Relaxed surfaces of P4GeBe2Si (I-42m)

Miller indices refer to the conventional cell with roughly a = 5.1 Å, c = 10.2 Å. A slab's termination, or an adsorbate's site, needn't be the most stable one. Unless it was free, the lattice is the bulk crystal's, which may come from another functional.

A (001) slab (6 Be, 3 Ge, 12 P and 3 Si atoms), relaxed in r2SCAN+rVV10:
24
Lattice="5.1384 0 0 0 5.1384 0 0 0 29.3008" pbc="T T F"
Be 0 2.569 7.898
P 3.697 1.209 8.064
P 1.441 3.93 8.064
Ge 0 0 9.508
Si 2.569 2.569 9.502
P 1.319 1.318 10.915
P 3.82 3.82 10.915
Be 2.569 0 12.084
Be 0 2.569 12.084
P 3.884 1.254 13.255
P 1.254 3.885 13.255
Si 0 0 14.65
Ge 2.569 2.569 14.65
P 1.254 1.254 16.046
P 3.884 3.885 16.046
Be 2.569 0 17.217
Be 0 2.569 17.217
P 3.82 1.318 18.386
P 1.319 3.82 18.386
Ge 0 0 19.793
Si 2.569 2.569 19.799
P 1.441 1.209 21.236
P 3.697 3.93 21.236
Be 0 2.569 21.403

A (001) slab (6 Be, 3 Ge, 12 P and 3 Si atoms), relaxed in r2SCAN+rVV10 with the first 8 atoms held:
24
Lattice="5.1384 0 0 0 5.1384 0 0 0 27.9048" pbc="T T F"
P 1.253 1.253 12.084
P 3.885 3.885 12.084
Be 2.569 0 13.254
Be 0 2.569 13.254
P 3.823 1.316 14.425
P 1.316 3.823 14.425
Ge 0 0 15.821
Si 2.569 2.569 15.821
P 1.837 1.837 7.122
P 3.3 3.3 7.121
Be 2.57 0 8.019
Be 0 2.57 8.019
P 3.942 1.197 9.263
P 1.197 3.942 9.263
Ge 2.57 2.57 10.635
Si 0 0 10.727
P 1.32 1.32 17.238
P 3.82 3.82 17.196
Be 5.104 2.621 18.394
Be 2.621 5.104 18.394
P 3.828 1.289 19.604
P 1.289 3.828 19.604
Si 0.644 0.644 20.391
Ge 2.358 2.358 21.246

A (102) slab (12 Be, 6 Ge, 24 P and 6 Si atoms), relaxed in r2SCAN+rVV10:
48
Lattice="5.1384 0 0 0 14.5268 0 0 0 23.1827" pbc="T T F"
P 1.215 3.751 6.855
P 1.289 7.267 6.854
P 1.262 10.954 6.883
P 1.217 14.472 6.899
Ge 2.285 1.908 7.443
Be 2.322 5.465 7.416
Be 2.323 12.703 7.426
Si 2.272 9.162 7.459
P 3.961 12.632 8.75
Be 0.114 3.621 8.794
P 3.905 5.322 8.799
Ge 0.058 7.249 8.834
Be 0.105 10.888 8.791
Si 0.065 14.507 8.824
P 3.917 9.19 8.937
P 3.986 1.876 8.98
P 1.377 3.574 10.57
P 1.314 10.794 10.607
P 1.313 0.086 10.724
Be 2.628 1.815 10.704
Si 2.649 5.432 10.693
Be 2.629 9.08 10.71
Ge 2.646 12.699 10.69
P 1.384 7.306 10.768
P 3.953 9.018 12.414
P 3.882 1.711 12.459
Ge 0.077 3.625 12.493
Be 0.059 7.244 12.473
Si 0.08 10.892 12.49
Be 0.059 14.509 12.479
P 3.883 5.53 12.576
P 3.946 12.75 12.613
P 1.348 7.134 14.246
P 1.417 14.448 14.203
Ge 2.627 9.075 14.348
Si 2.634 1.817 14.359
P 1.391 3.692 14.433
Be 2.674 5.436 14.392
P 1.335 11.002 14.384
Be 2.683 12.703 14.388
Si 4.841 7.162 15.724
Ge 4.854 14.416 15.74
Be 4.892 3.621 15.757
Be 4.892 10.859 15.767
P 3.786 1.851 16.284
P 3.831 5.37 16.299
P 3.858 9.057 16.329
P 3.784 12.573 16.328

A (112) slab (8 Be, 4 Ge, 16 P and 4 Si atoms), relaxed in r2SCAN+rVV10 with the first 16 atoms held:
32
Lattice="6.2893 0 0 0 7.2668 0 0 0 23.6036" pbc="T T F"
P 0.952 1.861 9.916
P 0.952 5.406 9.916
P 4.306 0 10.01
P 4.255 3.633 10.082
Ge 2.091 0 10.722
Be 5.236 1.817 10.722
Si 2.091 3.633 10.722
Be 5.236 5.45 10.722
P 5.142 1.772 12.881
P 5.142 5.494 12.881
P 2.156 0 13.048
P 2.207 3.633 12.975
Si 6.281 0 13.688
Be 3.137 1.817 13.688
Ge 6.281 3.633 13.688
Be 3.137 5.45 13.688
P 3.302 1.768 6.784
P 3.302 5.498 6.784
P 0.239 0 7.485
P 0.321 3.633 7.538
Be 1.32 1.792 7.645
Be 1.32 5.474 7.645
Si 4.287 0 7.745
Ge 4.285 3.633 7.741
P 3.098 1.774 15.903
P 3.098 5.493 15.903
P 0.003 0 15.957
P 6.288 3.633 16.078
Be 1.036 1.802 16.212
Be 1.036 5.465 16.212
Si 4.096 3.633 16.529
Ge 4.183 0 17.142

A (101) slab (12 Be, 6 Ge, 24 P and 6 Si atoms), relaxed in r2SCAN+rVV10:
48
Lattice="5.1384 0 0 0 11.4812 0 0 0 27.6852" pbc="T T F"
Ge 4.541 0.484 7.381
P 3.739 9.721 7.396
P 1.969 4.666 7.705
Be 4.638 8.058 8.345
Be 2.518 2.657 8.366
P 1.393 0.765 8.627
P 3.619 6.061 8.679
Si 2.513 10.318 9.136
Si 0.211 4.687 9.244
P 4.095 2.813 9.745
P 1.223 8.468 9.67
Be 0.059 1.107 10.383
Be 2.56 6.877 10.418
P 3.799 10.987 10.94
P 1.277 5.317 11.107
Ge 2.64 3.462 11.519
Ge 0.005 9.183 11.538
P 1.314 1.6 12.08
P 3.833 7.353 12.093
Be 5.126 5.746 12.745
Be 2.617 11.474 12.685
P 3.906 4.079 13.347
P 1.349 9.851 13.335
Si 0.036 2.278 13.834
Si 2.605 8.045 13.852
P 3.919 0.472 14.35
P 1.337 6.243 14.338
Be 2.557 4.577 14.94
Be 0.048 10.33 15
P 1.264 2.969 15.592
P 3.883 8.722 15.605
Ge 2.574 1.14 16.147
Ge 0.071 6.861 16.167
P 3.847 5.006 16.578
P 1.229 10.817 16.746
Be 5.129 3.446 17.267
Be 2.629 9.215 17.302
P 1.526 7.509 17.94
P 3.792 1.855 18.015
Si 2.78 5.636 18.442
Si 5.082 0.005 18.549
P 1.05 4.262 19.006
P 3.962 9.558 19.058
Be 2.069 2.265 19.341
Be 5.088 7.666 19.319
P 4.538 5.657 19.98
P 1.17 0.602 20.289
Ge 1.972 9.839 20.304

A (110) slab (6 Be, 3 Ge, 12 P and 3 Si atoms), relaxed in r2SCAN+rVV10 with the first 8 atoms held:
24
Lattice="6.2893 0 0 -2.0912 5.9315 0 0 0 23.0277" pbc="T T F"
Be 3.145 0 10.628
P 3.238 2.159 10.583
Be -1.046 2.966 10.628
P -0.952 5.125 10.672
Si 0 0 12.444
P -0.115 2.253 12.444
Ge 2.099 2.966 12.444
P 2.035 5.291 12.444
P 3.167 2.21 6.944
P -0.971 5.138 6.904
Be 2.899 0.186 7.37
Be 4.986 3.135 7.37
Si 2.138 2.938 8.73
Ge -2.061 5.91 8.734
P -0.027 2.299 8.834
P 2.021 5.193 8.834
P -0.939 5.116 14.232
P 3.244 2.155 14.337
Be -1.031 2.953 14.293
Be 1.07 5.922 14.293
Si 1.826 3.159 15.69
Ge 6.099 0.135 15.81
P -0.12 2.359 16.309
P 1.933 5.26 16.309

A (100) slab (8 Be, 4 Ge, 16 P and 4 Si atoms), relaxed in r2SCAN+rVV10:
32
Lattice="5.1384 0 0 0 10.2672 0 0 0 24.1143" pbc="T T F"
P 0.782 0.823 6.978
P 4.356 9.444 6.978
Ge 2.569 5.134 7.971
Si 2.569 0 8.147
Be 0.202 2.199 8.453
Be 4.936 8.068 8.453
P 1.262 3.777 9.436
P 3.876 6.49 9.436
P 3.697 1.441 9.504
P 1.441 8.826 9.504
Ge 0 0 10.723
Be 2.51 2.603 10.819
Si 0 5.134 10.751
Be 2.628 7.664 10.819
P 3.851 3.761 12.012
P 1.287 6.506 12.012
P 1.282 1.373 12.102
P 3.856 8.895 12.102
Be 5.079 2.531 13.295
Be 0.059 7.736 13.295
Si 2.569 0 13.363
Ge 2.569 5.134 13.391
P 1.128 3.693 14.61
P 4.01 6.575 14.61
P 3.832 1.357 14.678
P 1.307 8.91 14.678
Be 2.772 2.935 15.661
Be 2.367 7.333 15.661
Si 0 5.134 15.967
Ge 0 0 16.144
P 3.352 4.311 17.136
P 1.787 5.957 17.136

A (211) slab (10 Be, 5 Ge, 20 P and 5 Si atoms), relaxed in r2SCAN+rVV10 with the first 15 atoms held:
40
Lattice="6.2893 0 0 -0.0078 9.6105 0 0 0 24.8976" pbc="T T F"
P 4.118 8.83 10.556
Be 5.236 4.804 10.874
P 3.231 5.534 11.22
Ge 4.19 1.372 11.435
P 1.976 2.032 11.704
Be 3.137 7.55 11.996
P 1.132 8.313 12.26
Si 2.091 4.118 12.556
P 6.217 4.71 12.798
Be 1.046 0.685 13.117
P 5.33 1.415 13.463
Ge 6.281 6.863 13.677
P 4.067 7.523 13.947
Be 5.236 3.431 14.238
P 3.231 4.194 14.502
P 3.963 0.729 7.005
P 3.072 6.898 7.515
Ge 5.707 8.972 7.471
Be 5.069 6.793 7.852
P 1.968 3.389 8.141
Si 3.902 2.448 8.341
Be 3.084 8.811 8.562
P 1.093 0.041 8.963
Ge 2.204 5.512 9.115
P 6.23 6.12 9.475
Be 1.064 2.054 9.715
P 5.344 2.833 9.987
Si 0.003 8.214 10.346
Si 4.235 9.589 14.901
P 2.074 0.605 15.086
Be 3.125 6.128 15.402
P 1.073 6.91 15.781
Ge 2.265 2.763 15.97
P 0.049 3.314 16.184
Be 0.69 9.008 16.184
Si 5.925 5.395 16.627
P 5.113 9.593 16.92
Be 4.989 2.082 17.165
P 3.932 5.526 17.452
P 3.444 3.356 17.894

A (312) slab (14 Be, 7 Ge, 28 P and 7 Si atoms), relaxed in r2SCAN+rVV10 with the first 24 atoms held:
56
Lattice="6.2893 0 0 -2.1069 13.9117 0 0 0 23.6539" pbc="T T F"
Ge 4.19 0.631 10.048
Be 5.236 4.109 10.048
Si -0.008 7.587 10.048
Be 1.038 11.065 10.048
P 1.976 1.239 10.42
P 4.118 8.133 10.383
P -0.967 11.776 10.432
P 3.231 4.774 10.507
Si 2.091 3.16 11.597
Be 3.137 6.638 11.597
Ge 4.182 10.116 11.597
Be -1.061 13.594 11.597
P -0.072 3.706 11.932
P 1.132 7.349 11.981
P 1.968 10.723 11.97
P 5.33 0.347 12.056
Be 5.236 2.211 13.147
Ge -0.008 5.689 13.147
Be 1.038 9.167 13.147
Si 2.083 12.645 13.147
P 3.231 2.922 13.53
P 4.067 6.297 13.519
P -0.08 13.191 13.481
P -0.967 9.832 13.606
P 3.076 6.748 7.08
P 1.912 3.173 7.159
P 3.954 10.214 7.201
P -1.122 13.645 7.161
Ge -0.591 8.837 7.33
Si 3.605 1.87 7.412
Be 5.075 6.623 7.401
Be 0.903 13.599 7.421
Be 1.018 1.502 8.385
Ge 2.199 5.121 8.393
Be 3.117 8.476 8.387
Si 4.28 12.078 8.411
P 5.299 2.32 8.862
P -0.066 5.649 8.891
P 1.1 9.221 8.943
P 2.069 12.544 8.851
Ge 2.269 1.257 14.729
Be 3.114 4.676 14.743
Si 4.33 8.216 14.733
Be -1.087 11.621 14.744
P 2.147 8.645 15.034
P 0.035 1.744 15.059
P 3.126 12.385 15.187
P 1.031 5.363 15.262
Si -0.388 3.721 15.848
Be 4.945 0.463 15.936
Be 0.749 7.376 15.922
Ge 1.698 10.679 15.884
P 3.916 3.756 16.689
P -0.869 8.44 16.729
P -0.37 10.645 16.712
P 3.375 1.558 16.791

A (114) slab (10 Be, 5 Ge, 20 P and 5 Si atoms), relaxed in r2SCAN+rVV10 with the first 16 atoms held:
40
Lattice="7.2668 0 0 3.6334 8.8972 0 0 0 23.5433" pbc="T T F"
Si 3.633 5.924 10.187
Ge 7.267 5.924 10.187
P 3.633 8.177 10.304
P 7.267 8.249 10.253
P 1.772 2.151 11.143
P 5.494 2.151 11.143
Be 5.45 8.889 11.235
Be 9.083 8.889 11.235
Ge 3.633 2.956 12.283
Si 7.267 2.956 12.283
P 3.633 5.282 12.349
P 7.267 5.21 12.4
P 5.494 8.081 13.239
P 9.039 8.081 13.239
Be 5.45 5.921 13.331
Be 9.083 5.921 13.331
P 5.505 8.269 6.788
P 9.033 8.268 6.775
Be 5.457 6.498 7.679
Be 9.082 6.501 7.677
Ge 7.263 0.116 8.046
Si 3.641 0.083 8.052
P 7.271 2.37 8.083
P 3.64 2.264 8.162
Be 1.817 2.813 9.054
Be 5.46 2.816 9.053
P 5.402 5.023 9.078
P 9.133 5.023 9.076
Si 7.192 8.811 14.448
Ge 3.685 8.862 14.383
P 7.323 2.291 14.495
P 3.626 2.185 14.558
Be 5.457 2.998 15.06
Be 1.874 3.191 15.109
P 5.618 5.021 15.402
P 9.096 5.286 15.477
Si 3.824 6.065 15.964
P 4.317 8.15 16.588
P 6.586 8.248 16.595
Ge 7.219 5.882 16.996

A (111) slab (12 Be, 6 Ge, 24 P and 6 Si atoms), relaxed in r2SCAN+rVV10 with the first 20 atoms held:
48
Lattice="7.2668 0 0 -3.6334 10.8911 0 0 0 23.7851" pbc="T T F"
Be 1.817 1.814 9.985
Be 5.45 1.814 9.985
P -1.861 8.363 10.375
P 1.861 8.363 10.375
Ge 0 9.679 10.841
Si 3.633 9.679 10.841
P 3.633 5.535 11.348
P 0 5.564 11.265
Be -1.817 6.653 11.697
Be 1.817 6.653 11.697
P 1.861 2.311 12.088
P 5.406 2.311 12.088
Ge 0 3.627 12.554
Si 3.633 3.627 12.554
P 3.633 10.404 12.978
P 0 10.374 13.061
Be 1.817 0.602 13.41
Be 5.45 0.602 13.41
P -1.772 7.151 13.8
P 1.772 7.151 13.8
P -1.771 9.59 6.722
P 1.771 9.59 6.722
Si 0 10.459 7.704
Ge 3.633 10.479 7.693
P 0 6.743 8.067
P 3.633 6.848 8.109
Be -1.79 7.813 8.228
Be 1.79 7.813 8.228
P 1.769 3.483 8.553
P 5.498 3.483 8.553
Si 0 4.756 9.122
Ge 3.633 4.757 9.126
P 3.633 0.744 9.561
P 0 0.713 9.664
Si 0 8.461 14.361
Ge 3.633 8.456 14.363
P 3.633 4.235 14.743
Be 1.845 5.31 14.769
Be 5.422 5.31 14.769
P 0 4.268 14.898
P 1.889 1.101 15.597
P 5.377 1.101 15.597
Si 0 2.147 15.578
Be -1.833 9.991 16.346
Be 1.833 9.991 16.346
Ge 3.633 2.551 16.454
P 0 8.973 16.481
P 3.633 8.956 16.564

A (213) slab (12 Be, 6 Ge, 24 P and 6 Si atoms), relaxed in r2SCAN+rVV10 with the first 19 atoms held:
48
Lattice="6.2893 0 0 2.099 11.2964 0 0 0 25.6364" pbc="T T F"
Be 7.335 7.986 10.578
P 0.952 0.45 10.766
Ge 4.19 9.739 11.055
P 4.255 2.117 11.391
Be 5.236 0.196 11.532
P 0.952 3.871 11.696
Si 2.091 1.949 12.009
P 4.306 5.642 12.276
Be 5.236 3.702 12.486
P 7.241 7.462 12.673
Ge 2.091 5.455 12.963
P 4.255 9.129 13.299
Be 5.236 7.208 13.44
P 7.241 10.883 13.604
Si 2.091 8.961 13.917
P 2.207 1.357 14.183
Be 5.236 10.714 14.394
P 5.142 3.177 14.581
Ge 6.281 1.17 14.871
P 5.67 8.154 7.541
P 3.286 0.907 7.721
P 2.383 10.455 7.805
Be 3.681 8.794 8.015
Si 6.46 10.234 8.286
Be 1.267 0.885 8.523
P 3.174 4.696 8.686
P 6.543 2.753 8.808
Ge 4.224 2.593 9.071
P 6.254 6.679 9.265
Be 1.135 4.595 9.432
P 3.039 8.069 9.877
Si 4.212 6.131 10.059
P 6.439 9.902 10.508
P 2.152 4.828 15.211
Be 3.133 2.927 15.327
P 5.203 6.666 15.549
Si 6.274 4.71 15.843
Be 3.174 6.456 16.104
P 2.108 8.328 16.128
P 5.132 10.112 16.556
Be 3.052 10.047 16.846
P 6.222 0.584 17.209
Ge 6.271 8.024 17.252
Si 4.013 0.566 17.397
P 2.945 2.464 17.578
Be 0.823 2.406 17.77
Ge 3.936 4.617 17.921
P 6.263 4.291 18.027
